Relaxed structures from a DFT study of these cases:
- tetrakis(ethylmethylamido)hafnium adsorbed on a full inhibitor layer of butanethiol (bound by BuSH → C4H9S* + ½ H2; 5.7 per nm²) on bare Ru(0001)
- the reaction Hf(NEtMe)4 → C12H31HfN4* + H* (by C-H scission; Hf(NEtMe)4 = tetrakis(ethylmethylamido)hafnium) at a full inhibitor layer of butanethiol (bound by BuSH → C4H9S* + ½ H2; 5.7 per nm²) on bare Ru(0001)
- the reaction [C4H9S]* + Hf(NEtMe)4 → NEtMe* + [C4H9S]Hf(NEtMe)3 (Hf(NEtMe)4 = tetrakis(ethylmethylamido)hafnium) at a full inhibitor layer of butanethiol (bound by BuSH → C4H9S* + ½ H2; 5.7 per nm²) on bare Ru(0001)
- the reaction Hf(NEtMe)4 → Hf(NEtMe)3* + NEtMe* (Hf(NEtMe)4 = tetrakis(ethylmethylamido)hafnium) at a full inhibitor layer of butanethiol (bound by BuSH → C4H9S* + ½ H2; 5.7 per nm²) on bare Ru(0001)
- tetrakis(ethylmethylamido)hafnium adsorbed on a full inhibitor layer of butanethiol (bound by BuSH → C4H9S* + ½ H2; 5.7 per nm²), less one molecule per cell, on bare Ru(0001)
- the reaction Hf(NEtMe)4 → C12H31HfN4* + H* (by C-H scission; Hf(NEtMe)4 = tetrakis(ethylmethylamido)hafnium) at a full inhibitor layer of butanethiol (bound by BuSH → C4H9S* + ½ H2; 5.7 per nm²), less one molecule per cell, on bare Ru(0001)
- the reaction Hf(NEtMe)4 → Hf(NEtMe)3* + NEtMe* (Hf(NEtMe)4 = tetrakis(ethylmethylamido)hafnium) at a full inhibitor layer of butanethiol (bound by BuSH → C4H9S* + ½ H2; 5.7 per nm²), less one molecule per cell, on bare Ru(0001)
- the reaction [C4H9S]* + Hf(NEtMe)4 → NEtMe* + [C4H9S]Hf(NEtMe)3 (Hf(NEtMe)4 = tetrakis(ethylmethylamido)hafnium) at a full inhibitor layer of butanethiol (bound by BuSH → C4H9S* + ½ H2; 5.7 per nm²), less one molecule per cell, on bare Ru(0001)

They can include metastable forms and reference structures, such as a clean host or a free molecule. Learned potentials proposed many of the starting structures, and made any amorphous part.

A slab (C44H104HfN4Ru100S8), relaxed in r2SCAN+rVV10 with the first 50 atoms held:
261
Lattice="13.485 0 0 -6.7425 11.6784 0 0 0 35" pbc="T T F"
Ru 0 1.557 6
Ru 2.697 1.557 6
Ru 5.394 1.557 6
Ru 8.091 1.557 6
Ru 10.788 1.557 6
Ru -1.349 3.893 6
Ru 1.348 3.893 6
Ru 4.045 3.893 6
Ru 6.742 3.893 6
Ru 9.439 3.893 6
Ru -2.697 6.229 6
Ru 0 6.229 6
Ru 2.697 6.229 6
Ru 5.394 6.229 6
Ru 8.091 6.229 6
Ru -4.046 8.564 6
Ru -1.349 8.564 6
Ru 1.348 8.564 6
Ru 4.045 8.564 6
Ru 6.742 8.564 6
Ru -5.394 10.9 6
Ru -2.697 10.9 6
Ru 0 10.9 6
Ru 2.697 10.9 6
Ru 5.394 10.9 6
Ru 1.348 0.779 8.126
Ru 4.045 0.779 8.126
Ru 6.742 0.779 8.126
Ru 9.439 0.779 8.126
Ru 12.136 0.779 8.126
Ru 0 3.114 8.126
Ru 2.697 3.114 8.126
Ru 5.394 3.114 8.126
Ru 8.091 3.114 8.126
Ru 10.788 3.114 8.126
Ru -1.349 5.45 8.126
Ru 1.348 5.45 8.126
Ru 4.045 5.45 8.126
Ru 6.742 5.45 8.126
Ru 9.439 5.45 8.126
Ru -2.697 7.786 8.126
Ru 0 7.786 8.126
Ru 2.697 7.786 8.126
Ru 5.394 7.786 8.126
Ru 8.091 7.786 8.126
Ru -4.046 10.121 8.126
Ru -1.349 10.121 8.126
Ru 1.348 10.121 8.126
Ru 4.045 10.121 8.126
Ru 6.742 10.121 8.126
Ru 5.388 1.559 10.237
Ru 8.093 1.553 10.244
Ru 10.789 1.559 10.233
Ru -1.359 3.891 10.243
Ru 6.738 3.9 10.248
Ru -2.707 6.242 10.231
Ru -0.005 6.225 10.232
Ru -4.047 8.57 10.236
Ru 4.053 8.563 10.233
Ru -5.388 10.907 10.25
Ru -2.7 10.906 10.234
Ru 0.004 10.906 10.249
Ru 2.704 10.904 10.235
Ru 0.006 1.545 10.257
Ru 2.685 1.561 10.257
Ru 1.359 3.884 10.253
Ru 4.042 3.89 10.258
Ru 9.446 3.895 10.254
Ru 2.697 6.229 10.264
Ru 5.399 6.235 10.251
Ru 8.093 6.232 10.253
Ru -1.356 8.557 10.257
Ru 1.355 8.556 10.252
Ru 6.744 8.564 10.26
Ru 5.395 10.901 10.263
Ru 1.35 0.777 12.301
Ru 4.031 0.768 12.316
Ru 6.782 0.779 12.316
Ru 9.455 0.766 12.307
Ru 0.01 3.116 12.315
Ru 5.409 3.102 12.318
Ru 10.788 3.098 12.325
Ru 8.087 3.158 12.309
Ru -1.354 5.448 12.29
Ru 4.04 5.419 12.325
Ru 9.426 5.424 12.321
Ru 1.324 5.47 12.306
Ru 6.743 5.467 12.282
Ru -2.697 7.764 12.328
Ru 0.003 7.799 12.321
Ru 2.7 7.769 12.326
Ru 5.431 7.767 12.341
Ru 8.071 7.791 12.335
Ru -4.039 10.134 12.306
Ru -1.341 10.116 12.307
Ru 1.346 10.134 12.316
Ru 4.048 10.119 12.317
Ru 6.762 10.16 12.286
Ru 12.182 0.746 12.352
Ru 2.697 3.138 12.366
S 5.376 1.505 14.036
S 4.064 8.563 14.013
S 0.011 9.327 14.048
S 10.736 1.537 14.082
S -0.173 4.624 14.061
S -4.09 8.627 14.074
S 3.557 4.29 14.32
S 8.645 4.365 14.272
H 6.997 6.151 14.718
H -4.306 11.412 14.842
H -5.89 10.714 15.001
C 7.339 5.25 15.247
H 2.27 6.161 15.216
H 8.745 1.466 15.387
H -1.978 4.011 15.438
H 6.49 4.571 15.351
H 5.082 10.726 15.498
C -4.937 10.836 15.534
C 2.558 5.178 15.6
C 9.777 1.219 15.651
C 4.685 1.391 15.745
H 3.692 1.837 15.656
H 1.466 1.853 15.702
C -1.023 4.479 15.681
H -1.816 6.462 15.696
C -4.306 9.476 15.733
H 9.852 0.139 15.793
H 1.653 4.591 15.756
C 4.083 8.868 15.832
H 4.572 0.319 15.937
C 0.058 9.129 15.878
H -0.09 1.106 15.972
H 0.795 8.346 16.074
H 3.074 9.224 16.065
H 6.131 9.448 16.08
H -0.211 11.232 16.095
H -0.93 8.75 16.154
H -3.296 9.546 16.154
C 5.138 9.893 16.209
H -0.429 3.791 16.291
H 4.235 7.897 16.308
C 0.883 1.29 16.439
C -1.209 5.823 16.351
H 8.811 6.283 16.413
H -4.908 8.807 16.357
H 1.423 10.703 16.379
H -0.238 6.316 16.466
H 5.59 3.149 16.554
H 10.195 3.069 16.625
C 7.956 5.616 16.586
C 0.377 10.442 16.567
H 4.302 5.779 16.7
H 6.533 1.688 16.808
C 5.512 2.086 16.804
C -5.171 11.654 16.796
C 10.256 2.002 16.855
C 3.353 5.266 16.887
H 8.363 4.706 17.048
H 11.308 1.778 17.066
H 6.539 7.159 17.082
H 3.614 4.255 17.22
H 2.529 0.171 17.295
H 0.732 1.923 17.317
C 6.973 6.266 17.548
H -5.777 11.086 17.511
H -2.833 5.154 17.583
C 4.967 10.403 17.641
H 6.141 5.576 17.721
C -1.877 5.669 17.714
H 2.421 7.023 17.698
H -2.74 7.653 17.789
H 3.924 10.706 17.784
H 5.563 11.312 17.769
H 8.359 1.953 17.851
C 2.585 5.98 17.994
C 9.403 1.725 18.09
H 3.845 2.29 18.149
H 1.588 5.531 18.092
C 0.108 10.416 18.07
C 4.88 1.928 18.185
H -0.946 10.158 18.244
H 9.434 0.658 18.337
H 4.813 0.861 18.427
H -1.263 5.02 18.351
C -2.111 7.003 18.406
H 0.867 8.424 18.513
H 0.244 11.43 18.464
H -1.17 7.528 18.587
H 4.788 8.458 18.598
H 6.419 9.127 18.608
H 8.412 7.37 18.735
C 5.361 9.384 18.7
H 2.06 9.706 18.699
C 1.004 9.456 18.842
C 7.625 6.624 18.874
H 5.741 3.723 19.046
H 9.729 3.617 19.1
C 9.84 2.548 19.296
C 5.646 2.659 19.279
H 8.086 5.743 19.33
C 3.303 5.928 19.336
H 4.314 6.338 19.26
H 1.583 1.166 19.412
H 6.655 2.255 19.393
H -2.612 6.875 19.369
H -3.24 11.074 19.397
H 10.891 2.366 19.534
H -3.354 9.307 19.465
H 0.16 2.195 19.625
H 6.906 7.03 19.59
H -4.805 10.305 19.64
H 3.399 4.896 19.685
H 5.199 9.764 19.71
H 1.768 2.861 19.9
H 0.794 9.491 19.913
C -3.744 10.239 19.904
C 1.152 1.965 20.018
H 2.77 6.495 20.103
H 9.25 2.307 20.183
H 5.144 2.571 20.245
H 12.26 0.471 20.293
H -1.225 11.481 20.454
H 9.086 7.574 21.097
H -1.796 9.152 21.258
N -3.576 10.256 21.343
C 12.429 0.396 21.377
C 1.081 1.543 21.482
C -1.284 11.235 21.516
N 0.343 0.31 21.724
H 5.155 11.185 21.722
H 11.951 1.273 21.841
C -2.205 10.043 21.766
H 2.112 1.413 21.853
H 9.087 6 21.911
H -0.27 11.025 21.865
H 5.088 0.436 22.048
H 6.807 6.922 21.991
H 0.651 2.365 22.079
C 8.955 7.074 22.058
Hf -5.197 10.556 22.536
C 7.583 7.364 22.638
H -3.741 7.429 22.726
N 7.341 8.777 22.815
H -2.201 9.817 22.839
H 5.216 8.706 22.956
C 6.1 9.033 23.525
H 7.484 6.851 23.61
H 5.972 10.109 23.719
H 3.997 1.608 24.002
H 1.513 1.442 24.271
N -4.503 11.175 24.351
H 6.074 8.532 24.504
C 2.181 0.841 24.897
H -3.994 9.202 24.852
C 3.535 1.541 24.99
C -3.904 10.215 25.258
H 3.42 2.552 25.386
H -2.835 10.399 25.434
H 4.221 1.004 25.647
H 1.721 0.813 25.899
H -4.405 10.219 26.239

A slab (C44H104HfN4Ru100S8), relaxed in r2SCAN+rVV10 with the first 50 atoms held:
261
Lattice="13.485 0 0 -6.7425 11.6784 0 0 0 35" pbc="T T F"
Ru 0 1.557 6
Ru 2.697 1.557 6
Ru 5.394 1.557 6
Ru 8.091 1.557 6
Ru 10.788 1.557 6
Ru -1.349 3.893 6
Ru 1.348 3.893 6
Ru 4.045 3.893 6
Ru 6.742 3.893 6
Ru 9.439 3.893 6
Ru -2.697 6.229 6
Ru 0 6.229 6
Ru 2.697 6.229 6
Ru 5.394 6.229 6
Ru 8.091 6.229 6
Ru -4.046 8.564 6
Ru -1.349 8.564 6
Ru 1.348 8.564 6
Ru 4.045 8.564 6
Ru 6.742 8.564 6
Ru -5.394 10.9 6
Ru -2.697 10.9 6
Ru 0 10.9 6
Ru 2.697 10.9 6
Ru 5.394 10.9 6
Ru 1.348 0.779 8.126
Ru 4.045 0.779 8.126
Ru 6.742 0.779 8.126
Ru 9.439 0.779 8.126
Ru 12.136 0.779 8.126
Ru 0 3.114 8.126
Ru 2.697 3.114 8.126
Ru 5.394 3.114 8.126
Ru 8.091 3.114 8.126
Ru 10.788 3.114 8.126
Ru -1.349 5.45 8.126
Ru 1.348 5.45 8.126
Ru 4.045 5.45 8.126
Ru 6.742 5.45 8.126
Ru 9.439 5.45 8.126
Ru -2.697 7.786 8.126
Ru 0 7.786 8.126
Ru 2.697 7.786 8.126
Ru 5.394 7.786 8.126
Ru 8.091 7.786 8.126
Ru -4.046 10.121 8.126
Ru -1.349 10.121 8.126
Ru 1.348 10.121 8.126
Ru 4.045 10.121 8.126
Ru 6.742 10.121 8.126
Ru 5.386 1.553 10.235
Ru 8.103 1.553 10.228
Ru 10.793 1.555 10.239
Ru -1.358 3.895 10.247
Ru 1.353 3.879 10.249
Ru 6.732 3.898 10.247
Ru 9.446 3.896 10.249
Ru -2.698 6.239 10.228
Ru -0.007 6.229 10.233
Ru 5.398 6.233 10.22
Ru 8.086 6.23 10.241
Ru -4.043 8.57 10.234
Ru -1.345 8.553 10.245
Ru 4.049 8.563 10.226
Ru 6.741 8.569 10.24
Ru 0.009 10.895 10.232
Ru 2.7 10.905 10.235
Ru 0.025 1.539 10.279
Ru 2.676 1.549 10.286
Ru 4.04 3.891 10.258
Ru 2.694 6.229 10.258
Ru 1.352 8.56 10.256
Ru -5.389 10.922 10.274
Ru -2.706 10.903 10.266
Ru 5.397 10.901 10.259
Ru 6.778 0.771 12.268
Ru 9.419 0.757 12.312
Ru 12.136 0.761 12.331
Ru -0.018 3.149 12.302
Ru 5.412 3.104 12.307
Ru 8.069 3.133 12.29
Ru 10.782 3.126 12.309
Ru 4.056 5.426 12.308
Ru 6.779 5.445 12.297
Ru -1.341 5.454 12.301
Ru 1.332 5.473 12.292
Ru 9.421 5.455 12.307
Ru -2.691 7.769 12.309
Ru 0.01 7.815 12.333
Ru 2.692 7.755 12.314
Ru 5.432 7.764 12.297
Ru 8.063 7.789 12.304
Ru -4.048 10.147 12.338
Ru -1.342 10.115 12.295
Ru 1.334 10.12 12.313
Ru 4.047 10.106 12.312
Ru 6.735 10.147 12.291
Ru 4.067 0.746 12.357
Ru 2.7 3.191 12.371
Ru 1.28 0.747 12.554
H 2.693 1.56 13.304
S 5.524 1.426 14.014
S 10.729 1.547 14.013
S -4.06 8.533 13.983
S 4.122 8.516 13.988
S -0.245 4.584 14.132
S 0.142 9.303 14.143
S 8.162 4.699 14.156
S 3.59 4.325 14.301
C 0.931 0.909 14.808
H 0.865 1.998 14.867
H -0.071 0.514 14.984
H 2.17 6.13 15.127
H 6.592 9.716 15.111
H 7.21 6.651 15.175
H -2.365 4.41 15.254
H 5.17 10.713 15.252
H 6.15 5.244 15.384
H 1.848 8.253 15.431
C 7.181 5.599 15.47
H 2.93 0.655 15.584
C -1.336 4.373 15.615
C 2.591 5.226 15.568
C 0.898 8.703 15.727
C 4.812 8.667 15.68
C 5.7 9.886 15.731
H 10.093 0.132 15.775
C 5.762 0.969 15.778
C 10.475 1.156 15.794
H 1.765 4.559 15.812
C -4.065 8.309 15.792
C 1.904 0.392 15.888
H 6.776 0.573 15.851
H 8.622 2.243 15.916
H -4.031 7.229 15.947
H 5.353 7.742 15.887
H -4.884 10.979 15.934
H 5.048 0.168 15.984
H -1.125 3.378 16.02
H -1.139 6.434 16.106
H 0.239 7.908 16.081
H 8.456 8.689 16.143
H -2.838 10.038 16.084
H -1.972 8.52 16.21
H 11.466 1.152 16.262
H 4.632 2.698 16.286
H 6.352 2.899 16.447
H 3.959 8.747 16.356
H 1.81 10.511 16.437
C 9.52 2.082 16.521
C -2.913 9.016 16.469
C 5.536 2.192 16.631
C -1.02 5.468 16.609
H 4.099 6.365 16.578
H 2.682 2.721 16.745
H 9.983 3.064 16.651
H 0.917 2.86 16.821
C 7.764 5.355 16.847
C 3.442 5.519 16.791
H 8.846 5.516 16.825
C 1.074 9.778 16.783
H 0.033 5.394 16.899
H 0.133 10.32 16.917
H 4.1 4.673 17.001
H 7.636 4.304 17.112
H 6.546 11.259 17.126
C 6.08 10.27 17.153
N 1.695 0.914 17.278
C 1.787 2.366 17.277
H 6.845 9.578 17.524
H -2.879 5.828 17.632
H 4 10.673 17.581
H 8.397 0.712 17.738
H 1.821 6.547 17.749
H 7.313 7.291 17.674
C 9.172 1.47 17.88
C -1.886 5.433 17.864
H 6.045 6.11 17.9
C 7.132 6.238 17.92
C 2.596 5.828 18.023
H 2.473 8.675 17.99
C -3.13 9.042 17.974
C 5.419 1.898 18.118
C 1.499 9.156 18.114
C 4.884 10.295 18.097
H -2.04 4.395 18.173
H -4.085 9.535 18.181
H 10.046 0.93 18.253
H 4.543 1.262 18.283
H 1.872 2.766 18.301
H 2.063 4.921 18.332
H 0.804 8.343 18.347
H 5.786 4.012 18.415
H -3.229 8.018 18.351
H -2 10.826 18.43
H 6.291 1.331 18.459
H 4.632 9.303 18.481
H -1.049 9.35 18.457
H 7.812 2.965 18.656
H -1.005 7.238 18.654
C -2.021 9.769 18.71
H 11.579 2.046 18.94
C 8.735 2.466 18.938
H -0.383 2.911 18.887
C 5.261 3.193 18.908
H 3.956 7.269 18.907
H 5.065 10.949 18.949
H 4.208 3.469 18.978
C -1.259 6.234 18.996
H 9.494 3.238 19.089
C 3.402 6.371 19.196
H 2.378 10.815 19.221
H -0.336 5.761 19.344
C 7.66 5.933 19.317
C 1.554 10.107 19.304
Hf 1.517 0.548 19.355
H 8.729 6.154 19.391
H 0.629 10.681 19.399
H 6.647 9.59 19.525
C -1.037 2.334 19.553
H 7.526 4.882 19.568
H 4.134 5.642 19.552
H 8.019 8.478 19.608
H -2.136 9.703 19.791
H 8.563 1.972 19.899
H 5.654 3.118 19.92
H -1.928 6.341 19.853
N -0.326 1.147 20.006
H 2.757 6.635 20.037
H 7.143 6.521 20.077
C 7.517 9.311 20.114
H 1.695 9.547 20.232
H -2.004 4.126 20.29
N -5.066 10.428 20.314
H 1.394 3.373 20.396
N 2.718 1.758 20.519
H 4.535 0.68 20.584
C -1.526 3.234 20.688
H 11.362 0.321 20.778
H 3.009 3.794 20.943
C 12.423 0.445 21.049
C 2.219 3.028 21.029
H 7.136 8.928 21.071
C 3.95 1.38 21.189
H 6.102 11.135 21.216
H 11.223 2.724 21.308
H -0.701 3.547 21.33
H -3.233 10.679 21.315
H 4.581 2.259 21.361
H -3.877 9.057 21.366
C -4.16 10.12 21.419
H 12.445 0.974 22.011
H 3.787 0.917 22.172
C 1.738 2.976 22.476
H 0.934 2.244 22.579
H 1.364 3.951 22.798
C -4.763 10.427 22.786
H -5.696 9.883 22.947
H -4.979 11.495 22.864
H 2.548 2.693 23.151
H -4.074 10.151 23.588

A slab (C44H104HfN4Ru100S8), relaxed in r2SCAN+rVV10 with the first 50 atoms held:
261
Lattice="13.485 0 0 -6.7425 11.6784 0 0 0 35" pbc="T T F"
Ru 0 1.557 6
Ru 2.697 1.557 6
Ru 5.394 1.557 6
Ru 8.091 1.557 6
Ru 10.788 1.557 6
Ru -1.349 3.893 6
Ru 1.348 3.893 6
Ru 4.045 3.893 6
Ru 6.742 3.893 6
Ru 9.439 3.893 6
Ru -2.697 6.229 6
Ru 0 6.229 6
Ru 2.697 6.229 6
Ru 5.394 6.229 6
Ru 8.091 6.229 6
Ru -4.046 8.564 6
Ru -1.349 8.564 6
Ru 1.348 8.564 6
Ru 4.045 8.564 6
Ru 6.742 8.564 6
Ru -5.394 10.9 6
Ru -2.697 10.9 6
Ru 0 10.9 6
Ru 2.697 10.9 6
Ru 5.394 10.9 6
Ru 1.348 0.779 8.126
Ru 4.045 0.779 8.126
Ru 6.742 0.779 8.126
Ru 9.439 0.779 8.126
Ru 12.136 0.779 8.126
Ru 0 3.114 8.126
Ru 2.697 3.114 8.126
Ru 5.394 3.114 8.126
Ru 8.091 3.114 8.126
Ru 10.788 3.114 8.126
Ru -1.349 5.45 8.126
Ru 1.348 5.45 8.126
Ru 4.045 5.45 8.126
Ru 6.742 5.45 8.126
Ru 9.439 5.45 8.126
Ru -2.697 7.786 8.126
Ru 0 7.786 8.126
Ru 2.697 7.786 8.126
Ru 5.394 7.786 8.126
Ru 8.091 7.786 8.126
Ru -4.046 10.121 8.126
Ru -1.349 10.121 8.126
Ru 1.348 10.121 8.126
Ru 4.045 10.121 8.126
Ru 6.742 10.121 8.126
Ru 8.095 1.546 10.243
Ru 5.387 1.554 10.228
Ru 10.79 1.56 10.236
Ru -1.366 3.9 10.237
Ru 1.36 3.885 10.242
Ru 4.034 3.897 10.237
Ru 6.736 3.899 10.234
Ru 9.442 3.9 10.236
Ru -2.702 6.245 10.228
Ru -0.006 6.231 10.229
Ru 2.7 6.241 10.249
Ru 5.406 6.236 10.23
Ru 8.092 6.228 10.241
Ru -4.045 8.575 10.224
Ru 4.053 8.565 10.233
Ru 0.007 10.897 10.235
Ru 2.699 10.903 10.242
Ru 0.02 1.538 10.279
Ru 2.679 1.547 10.301
Ru -1.351 8.552 10.256
Ru 1.354 8.56 10.265
Ru 6.738 8.57 10.252
Ru -5.384 10.912 10.273
Ru -2.708 10.904 10.281
Ru 5.397 10.898 10.256
Ru 6.775 0.774 12.289
Ru 9.416 0.755 12.319
Ru 12.139 0.756 12.329
Ru 0.001 3.132 12.293
Ru 5.413 3.105 12.286
Ru 10.782 3.1 12.293
Ru 2.711 3.169 12.343
Ru 8.077 3.156 12.296
Ru 4.056 5.426 12.291
Ru 9.423 5.424 12.31
Ru -1.35 5.458 12.294
Ru 1.318 5.475 12.303
Ru 6.746 5.47 12.273
Ru -2.699 7.762 12.315
Ru 0.01 7.817 12.337
Ru 2.702 7.765 12.324
Ru 5.429 7.767 12.322
Ru 8.054 7.766 12.308
Ru -1.338 10.106 12.302
Ru 1.329 10.123 12.317
Ru 4.049 10.106 12.314
Ru 6.727 10.159 12.296
Ru 4.049 0.778 12.364
Ru -4.053 10.112 12.381
Ru 1.282 0.806 12.535
H -4.044 11.651 13.364
S 5.52 1.564 13.99
S 10.757 1.593 14.031
S -0.075 4.727 14.045
S -4.091 8.476 14.004
S 4.164 8.568 14.049
S 0.127 9.303 14.148
S 3.72 4.262 14.26
S 8.598 4.385 14.255
C 0.993 1.248 14.705
H 1.336 2.283 14.756
H -0.083 1.252 14.882
H 2.478 6.162 15.124
H 7.402 6.324 15.111
H 5.724 10.734 15.146
H 6.391 4.873 15.216
C 7.399 5.263 15.38
H -2.588 5.405 15.407
H 2.755 0.35 15.536
C 2.839 5.223 15.549
H -1.628 6.852 15.533
H 1.918 8.509 15.497
C 5.863 1.96 15.732
H 10.879 3.276 15.679
C 0.869 8.692 15.742
H -2.896 10.212 15.738
H 4.076 10.915 15.68
C 1.692 0.442 15.802
H 6.945 2.119 15.757
C 10.909 2.19 15.774
H 1.987 4.612 15.83
C -0.505 5.053 15.804
C -4.199 8.534 15.839
C 4.798 8.916 15.768
H -5.458 11.105 15.838
H 5.353 2.908 15.918
H 0.39 7.731 15.938
H 5.719 8.334 15.872
C 5.017 10.406 15.918
C -1.771 5.859 15.976
H -5.181 8.971 16.048
H 11.911 1.888 16.094
H 0.356 5.569 16.225
H -4.199 7.494 16.172
H -1.038 11.57 16.22
H -0.581 4.071 16.281
H 8.879 2.142 16.433
H -2.148 8.785 16.416
C -3.071 9.372 16.415
H 2.99 2.52 16.542
H 4.523 6.166 16.48
H 4.046 8.522 16.458
H 9.741 0.645 16.746
H 4.331 0.853 16.74
C 5.421 0.851 16.659
C 9.843 1.733 16.748
C 3.748 5.439 16.744
H 1.116 10.627 16.652
H 1.348 3.121 16.818
C 7.895 5.027 16.799
H 8.971 5.222 16.832
C 0.705 9.644 16.912
H 7.786 3.966 17.047
H 4.268 4.507 16.994
H -0.359 9.8 17.117
N 1.601 1.031 17.163
C 2.093 2.398 17.168
H 12.479 0.228 17.258
C 5.518 10.833 17.294
C -2.127 5.952 17.455
H 6.48 10.341 17.478
H -3.033 6.549 17.568
H 2.363 6.785 17.645
H 7.304 6.93 17.61
H -2.376 4.954 17.823
H 6.125 5.66 17.836
C -3.381 9.902 17.815
H -4.415 10.268 17.797
H 7.129 0.901 17.942
C 7.195 5.867 17.859
C 6.045 1.008 18.037
H 10.379 3.329 18.045
C 2.954 5.92 17.951
H -0.771 7.54 17.963
H 2.463 9.074 18.005
H -2.762 10.783 18.005
C 10.22 2.252 18.135
H 6.098 3.182 18.122
H 2.387 2.711 18.183
H 2.229 5.144 18.229
C 1.385 9.102 18.169
H -0.125 5.935 18.299
C -1.03 6.543 18.318
H 1.081 8.068 18.325
H 3.585 10.99 18.254
H 11.187 1.824 18.424
C 4.562 10.542 18.439
H 7.513 9.001 18.545
H 4.414 9.47 18.58
H 5.714 0.19 18.682
C 5.698 2.338 18.688
H 4.614 2.449 18.747
H -3.711 7.964 18.746
H 8.223 2.411 18.94
H 0.604 3.676 18.887
H 4.525 7.064 18.92
C -3.198 8.905 18.945
H -1.129 3.628 19.134
H -2.142 8.691 19.097
Hf 1.285 0.628 19.175
C 9.195 2.02 19.23
C 3.803 6.278 19.162
C 7.729 5.599 19.26
H 8.794 5.839 19.336
H 1.313 10.943 19.324
H -1.348 6.631 19.358
C 1.069 9.887 19.433
H 4.945 10.944 19.378
H 9.08 0.96 19.464
H 7.612 4.546 19.523
H 4.369 5.411 19.518
C -0.164 3.411 19.618
C 7.271 9.14 19.599
H 6.096 2.406 19.703
H 6.219 8.856 19.732
H 0.004 9.825 19.676
N -0.066 1.986 19.91
H -3.599 9.293 19.88
H 7.198 6.188 20.011
H 3.185 6.635 19.99
N -5.939 10.492 20.036
H 9.486 2.529 20.152
H 7.87 8.415 20.164
H -2.793 11.04 20.243
N 2.939 1.207 20.287
H 1.631 9.499 20.287
H 2.469 3.241 20.38
H 0.11 5.357 20.529
H 11.474 2.007 20.74
C 3.904 0.273 20.835
H 4.915 0.708 20.838
C -0.033 4.323 20.843
C 3.063 2.505 20.931
H 4.106 2.851 20.87
H 12.387 0.53 21.017
C 12.475 1.611 20.953
H 0.816 4.039 21.462
H -0.928 4.29 21.466
C -5.856 10.537 21.5
H -4.966 9.976 21.835
H -5.691 11.574 21.816
H -0.723 1.982 21.947
H 5.48 10.409 21.889
H -3.058 11.652 21.87
H 6.34 8.888 22.1
C 6.416 9.967 22.236
C 2.644 2.521 22.401
H 1.607 2.198 22.511
H 2.737 3.526 22.82
H 3.272 1.858 22.999
H 6.507 10.159 23.307
